Relaxed structures: Cmcm LaRh(010) on I4/mcm Fe2B(101)

4 cells of LaRh(010) on 4 of Fe2B(101), with [001] along [1-1-1]; the film is strained by +2.0% and +1.3% in the plane and −2.7% along its normal. The learned potential PET-MAD placed the film on the substrate, for up to three pairs of terminations. DFT then relaxed up to 6 Å on each side of the interface, with the rest of the substrate held and the rest of the film rigid, and the same atoms of each slab alone.

The interface (28 B, 56 Fe, 16 La and 16 Rh atoms), relaxed in r2SCAN+rVV10:
116
Lattice="4.168 0 0 0.1164 16.1121 0 0 0 34.56" pbc="T T F"
Fe 1.745 3.475 6.932
Fe 2.816 7.503 6.932
Fe 3.887 11.531 6.932
Fe 0.79 15.559 6.932
B 1.723 1.325 7.201
B 2.794 5.353 7.201
B 3.865 9.381 7.201
B 0.768 13.409 7.201
Fe 3.807 1.857 7.471
Fe 0.71 5.885 7.471
Fe 1.781 9.913 7.471
Fe 2.852 13.941 7.471
Fe 3.807 3.998 8.556
Fe 0.71 8.025 8.556
Fe 1.781 12.053 8.556
Fe 2.852 16.081 8.556
B 0.652 0.501 8.826
B 1.723 4.529 8.826
B 2.794 8.557 8.826
B 3.865 12.585 8.826
Fe 1.701 2.379 9.095
Fe 2.772 6.407 9.095
Fe 3.844 10.435 9.095
Fe 0.747 14.463 9.095
Fe 3.771 1.828 10.181
Fe 0.673 5.856 10.181
Fe 1.745 9.884 10.181
Fe 2.816 13.912 10.181
B 0.652 3.706 10.45
B 1.723 7.734 10.45
B 2.794 11.762 10.45
B 3.865 15.79 10.45
Fe 1.665 0.209 10.72
Fe 2.736 4.238 10.72
Fe 3.807 8.266 10.72
Fe 0.71 12.294 10.72
Fe 1.665 2.35 11.805
Fe 2.736 6.378 11.805
Fe 3.807 10.406 11.805
Fe 0.71 14.434 11.805
B 3.749 2.882 12.075
B 0.652 6.91 12.075
B 1.723 10.938 12.075
B 2.794 14.966 12.075
Fe 3.735 0.731 12.349
Fe 0.629 4.753 12.337
Fe 1.705 8.779 12.325
Fe 2.786 12.816 12.338
Fe 1.637 0.187 13.443
Fe 2.69 4.218 13.438
Fe 3.768 8.254 13.423
Fe 0.691 12.278 13.42
B 2.683 2.073 13.705
B 3.754 6.112 13.665
B 0.68 10.136 13.651
B 1.747 14.149 13.706
Fe 2.757 10.643 13.947
Fe 0.593 2.593 13.993
Fe 1.658 6.621 13.969
Fe 3.831 14.684 13.98
Fe 0.529 4.744 15.02
Fe 1.616 8.762 14.993
Fe 2.772 12.785 15.026
Fe 3.678 0.707 15.05
B 2.586 5.266 15.344
B 3.729 9.266 15.329
B 0.685 13.316 15.307
B 1.575 1.231 15.358
Fe 3.692 7.127 15.603
Fe 0.665 11.148 15.58
Fe 1.756 15.18 15.647
Fe 2.64 3.113 15.656
Fe 2.73 10.627 16.551
Fe 0.566 2.59 16.738
Fe 1.568 6.646 16.681
Fe 3.863 14.617 16.714
B 2.712 8.574 16.752
B 0.592 0.447 16.906
B 1.579 4.54 16.884
B 3.85 12.466 16.942
Fe 3.664 5.05 17.127
Fe 1.77 12.957 17.126
Fe 2.68 0.951 17.151
Fe 0.663 9.062 17.247
Rh 0.471 1.01 19.013
Rh 1.147 5.116 19.014
Rh 4.243 13.103 19.058
La 2.81 3.068 19.235
La 2.991 7.223 19.236
La 2.595 10.938 19.321
La 2.307 15.056 19.267
Rh 0.683 9.089 19.951
Rh 2.661 0.993 21.474
Rh 2.835 5.034 21.564
Rh 2.627 13.085 21.604
Rh 2.741 9.052 21.888
La 0.649 3.004 22.197
La 0.551 15.122 22.225
La 0.694 6.967 22.284
La 0.584 11.154 22.31
La 2.649 1 24.746
La 2.678 5.028 24.746
La 2.707 9.056 24.746
La 2.736 13.084 24.746
Rh 0.582 3.018 25.259
Rh 0.611 7.046 25.259
Rh 0.64 11.074 25.259
Rh 0.669 15.102 25.259
Rh 2.66 2.99 27.206
Rh 2.689 7.018 27.206
Rh 2.718 11.046 27.206
Rh 2.747 15.074 27.206
La 0.57 0.983 27.779
La 0.599 5.011 27.779
La 0.628 9.039 27.779
La 0.657 13.067 27.779

The strained slab of Cmcm LaRh(010) alone (16 La and 16 Rh atoms), relaxed in r2SCAN+rVV10:
32
Lattice="4.168 0 0 0.1164 16.1121 0 0 0 21.6" pbc="T T F"
La 2.602 3.05 6.38
La 2.691 7.077 6.382
La 2.673 11.092 6.378
La 2.76 15.128 6.374
Rh 0.34 0.897 6.992
Rh 0.764 4.935 6.984
Rh 0.414 8.972 6.984
Rh 0.848 12.995 6.993
Rh 2.487 1.028 8.918
Rh 2.792 5.055 8.916
Rh 2.555 9.074 8.92
Rh 2.867 13.107 8.92
La 0.562 3.018 9.503
La 0.585 7.048 9.504
La 0.62 11.074 9.501
La 0.644 15.103 9.501
La 2.63 1.016 12.008
La 2.659 5.044 12.008
La 2.688 9.072 12.008
La 2.718 13.1 12.008
Rh 0.563 3.035 12.52
Rh 0.592 7.063 12.52
Rh 0.621 11.091 12.52
Rh 0.65 15.119 12.52
Rh 2.641 3.006 14.467
Rh 2.67 7.034 14.467
Rh 2.699 11.062 14.467
Rh 2.728 15.09 14.467
La 0.551 1 15.04
La 0.58 5.028 15.04
La 0.609 9.056 15.04
La 0.638 13.084 15.04
